Relaxed crystal structures

Ag5(PO4)Te (P4/nmm), relaxed in r2SCAN+rVV10:
{"group": "P4/nmm", "origin": 2, "cell": {"a": 6.93, "c": 7.34}, "sites": [["Ag", "2c", 0.25, 0.25, 0.036], ["Ag", "8j", 0.0292, 0.0292, 0.3], ["P", "2a", 0.75, 0.25, 0], ["O", "8i", 0.25, 0.5659, 0.88], ["Te", "2c", 0.25, 0.25, 0.5169]]}

NbO(PO4) (P4/nmm), relaxed in r2SCAN+rVV10:
{"group": "P4/nmm", "origin": 2, "cell": {"a": 6.424, "c": 4.065}, "sites": [["Nb", "2c", 0.25, 0.25, 0.7177], ["O", "2c", 0.25, 0.25, 0.2833], ["P", "2a", 0.75, 0.25, 0], ["O", "8i", 0.25, 0.556, 0.7828]]}

LaMnPO (P4/nmm), relaxed in r2SCAN+rVV10:
{"group": "P4/nmm", "origin": 2, "cell": {"a": 4.039, "c": 8.803}, "sites": [["La", "2c", 0.25, 0.25, 0.1398], ["Mn", "2b", 0.75, 0.25, 0.5], ["P", "2c", 0.25, 0.25, 0.6552], ["O", "2a", 0.75, 0.25, 0]]}

LaMnNiP2 (P4/nmm), relaxed in r2SCAN+rVV10:
{"group": "P4/nmm", "origin": 2, "cell": {"a": 3.898, "c": 11.307}, "sites": [["La", "2c", 0.25, 0.25, 0.7714], ["Mn", "2b", 0.75, 0.25, 0.5], ["Ni", "2a", 0.75, 0.25, 0], ["P", "2c", 0.25, 0.25, 0.097], ["P", "2c", 0.25, 0.25, 0.3768]]}

MnNi2BeP (P4/nmm), relaxed in r2SCAN+rVV10:
{"group": "P4/nmm", "origin": 2, "cell": {"a": 3.568, "c": 8.471}, "sites": [["Be", "2c", 0.25, 0.25, -0.0032], ["Ni", "4f", 0.75, 0.25, 0.1605], ["P", "2c", 0.25, 0.25, 0.3277], ["Mn", "2c", 0.25, 0.25, 0.6021]]}

MnNiBe2P (P4/nmm), relaxed in r2SCAN+rVV10:
{"group": "P4/nmm", "origin": 2, "cell": {"a": 3.444, "c": 8.876}, "sites": [["Ni", "2c", 0.25, 0.25, -0.0106], ["Be", "4f", 0.75, 0.25, 0.166], ["P", "2c", 0.25, 0.25, 0.3404], ["Mn", "2c", 0.25, 0.25, 0.6037]]}

Mn4Ni4Be2P (P4/nmm), relaxed in r2SCAN+rVV10:
{"group": "P4/nmm", "origin": 2, "cell": {"a": 3.623, "c": 18.73}, "sites": [["Mn", "2a", 0.75, 0.25, 0], ["Mn", "2c", 0.25, 0.25, 0.1141], ["Mn", "2c", 0.25, 0.25, 0.8903], ["Ni", "4f", 0.75, 0.25, 0.2067], ["Be", "2c", 0.25, 0.25, 0.2761], ["Be", "2c", 0.25, 0.25, 0.7228], ["Ni", "4f", 0.75, 0.25, 0.3489], ["P", "2c", 0.25, 0.25, 0.422], ["Mn", "2c", 0.25, 0.25, 0.5465]]}

TiFe2BeP (P4/nmm), relaxed in r2SCAN+rVV10:
{"group": "P4/nmm", "origin": 2, "cell": {"a": 3.445, "c": 9.777}, "sites": [["Be", "2c", 0.25, 0.25, -0.0032], ["Fe", "4f", 0.75, 0.25, 0.1686], ["P", "2c", 0.25, 0.25, 0.3395], ["Ti", "2c", 0.25, 0.25, 0.5969]]}

TiFe2BeP (P4/nmm), no spin, relaxed in r2SCAN+rVV10:
{"group": "P4/nmm", "origin": 2, "cell": {"a": 3.692, "c": 8.179}, "sites": [["Be", "2c", 0.25, 0.25, -0.0055], ["Fe", "4f", 0.75, 0.25, 0.162], ["P", "2c", 0.25, 0.25, 0.3151], ["Ti", "2c", 0.25, 0.25, 0.6367]]}

LaNiPO (P4/nmm), relaxed in r2SCAN+rVV10:
{"group": "P4/nmm", "origin": 2, "cell": {"a": 4.003, "c": 8.167}, "sites": [["La", "2c", 0.25, 0.25, 0.1526], ["Ni", "2b", 0.75, 0.25, 0.5], ["P", "2c", 0.25, 0.25, 0.623], ["O", "2a", 0.75, 0.25, 0]]}
